Relaxed crystal structures

Be2P (Fm-3m), relaxed in r2SCAN:
{"group": "Fm-3m", "cell": {"a": 5.173}, "sites": [["Be", "8c", 0.25, 0.25, 0.25], ["P", "4a", 0, 0, 0]]}

Cr2P (Pnma), relaxed in r2SCAN:
{"group": "Pnma", "cell": {"a": 6.04, "b": 3.587, "c": 7.085}, "sites": [["Cr", "4c", 0.1404, 0.25, 0.5526], ["Cr", "4c", 0.0309, 0.25, 0.1653], ["P", "4c", 0.7575, 0.25, 0.6393]]}

Cr2P (Pnma), relaxed in PBEsol:
{"group": "Pnma", "cell": {"a": 5.642, "b": 3.573, "c": 6.81}, "sites": [["Cr", "4c", 0.1295, 0.25, 0.5456], ["Cr", "4c", 0.0292, 0.25, 0.172], ["P", "4c", 0.7398, 0.25, 0.6376]]}

V2P (Pnnm), relaxed in r2SCAN:
{"group": "Pnnm", "cell": {"a": 10.867, "b": 13.296, "c": 3.213}, "sites": [["V", "4g", 0.1454, 0.0204, 0], ["V", "4g", 0.088, 0.257, 0], ["V", "4g", 0.5901, 0.077, 0], ["V", "4g", 0.4721, 0.39, 0], ["V", "4g", 0.815, 0.2072, 0], ["V", "4g", 0.8875, 0.4255, 0], ["P", "4g", 0.4321, 0.2035, 0], ["P", "4g", 0.2449, 0.4117, 0], ["P", "4g", 0.6891, 0.3504, 0]]}

V2P (Pnnm), no spin, relaxed in r2SCAN:
{"group": "Pnnm", "cell": {"a": 10.804, "b": 13.285, "c": 3.199}, "sites": [["V", "4g", 0.1446, 0.021, 0], ["V", "4g", 0.0875, 0.2578, 0], ["V", "4g", 0.5899, 0.0765, 0], ["V", "4g", 0.4725, 0.3902, 0], ["V", "4g", 0.8145, 0.2064, 0], ["V", "4g", 0.8873, 0.4259, 0], ["P", "4g", 0.4312, 0.2032, 0], ["P", "4g", 0.2453, 0.4127, 0], ["P", "4g", 0.6894, 0.35, 0]]}

Ti2P (Pnnm), relaxed in r2SCAN:
{"group": "Pnnm", "cell": {"a": 11.424, "b": 13.975, "c": 3.422}, "sites": [["Ti", "4g", 0.1554, 0.0206, 0], ["Ti", "4g", 0.0984, 0.2556, 0], ["Ti", "4g", 0.5869, 0.0748, 0], ["Ti", "4g", 0.4718, 0.3928, 0], ["Ti", "4g", 0.8145, 0.2089, 0], ["Ti", "4g", 0.8857, 0.4182, 0], ["P", "4g", 0.4436, 0.2096, 0], ["P", "4g", 0.2428, 0.4094, 0], ["P", "4g", 0.6868, 0.3511, 0]]}

Cr2P (Pnnm), relaxed in r2SCAN:
{"group": "Pnnm", "cell": {"a": 10.711, "b": 12.846, "c": 3.481}, "sites": [["Cr", "4g", 0.1622, 0.0145, 0], ["Cr", "4g", 0.0856, 0.2495, 0], ["Cr", "4g", 0.5881, 0.0752, 0], ["Cr", "4g", 0.4665, 0.3986, 0], ["Cr", "4g", 0.813, 0.2106, 0], ["Cr", "4g", 0.8798, 0.4284, 0], ["P", "4g", 0.4325, 0.2054, 0], ["P", "4g", 0.2382, 0.4018, 0], ["P", "4g", 0.6814, 0.3521, 0]]}

V2P (Amm2), relaxed in r2SCAN:
{"group": "Amm2", "cell": {"a": 3.223, "b": 26.176, "c": 6.239}, "sites": [["V", "2a", 0, 0, 0.259], ["V", "2b", 0.5, 0, 0.5935], ["V", "4d", 0, 0.0544, 0.8708], ["V", "4e", 0.5, 0.0844, 0.2069], ["V", "4d", 0, 0.1602, 0.3822], ["V", "4e", 0.5, 0.1287, 0.6983], ["V", "4e", 0.5, 0.1958, 0.1066], ["V", "4d", 0, 0.226, 0.7857], ["P", "2b", 0.5, 0, -0.0013], ["P", "4d", 0, 0.0715, 0.5005], ["P", "4d", 0, 0.1383, -0.0062], ["P", "4e", 0.5, 0.2185, 0.4921]]}

V2P (Amm2), relaxed in r2SCAN:
{"group": "Amm2", "cell": {"a": 3.234, "b": 41.278, "c": 6.204}, "sites": [["V", "2a", 0, 0, 0.259], ["V", "2b", 0.5, 0, 0.5922], ["V", "4d", 0, 0.0345, 0.8711], ["V", "4e", 0.5, 0.0539, 0.2042], ["V", "4d", 0, 0.1019, 0.383], ["V", "4e", 0.5, 0.0822, 0.699], ["V", "4e", 0.5, 0.1243, 0.1068], ["V", "4d", 0, 0.1437, 0.7861], ["V", "4e", 0.5, 0.1936, 0.6053], ["V", "4d", 0, 0.1742, 0.2847], ["V", "4d", 0, 0.2153, 0.8811], ["V", "4e", 0.5, 0.2348, 0.202], ["P", "2b", 0.5, 0, 0.9981], ["P", "4d", 0, 0.0455, 0.4998], ["P", "4d", 0, 0.0879, 0.9939], ["P", "4e", 0.5, 0.139, 0.4926], ["P", "4e", 0.5, 0.1787, 0.9918], ["P", "4d", 0, 0.2303, 0.4949]]}
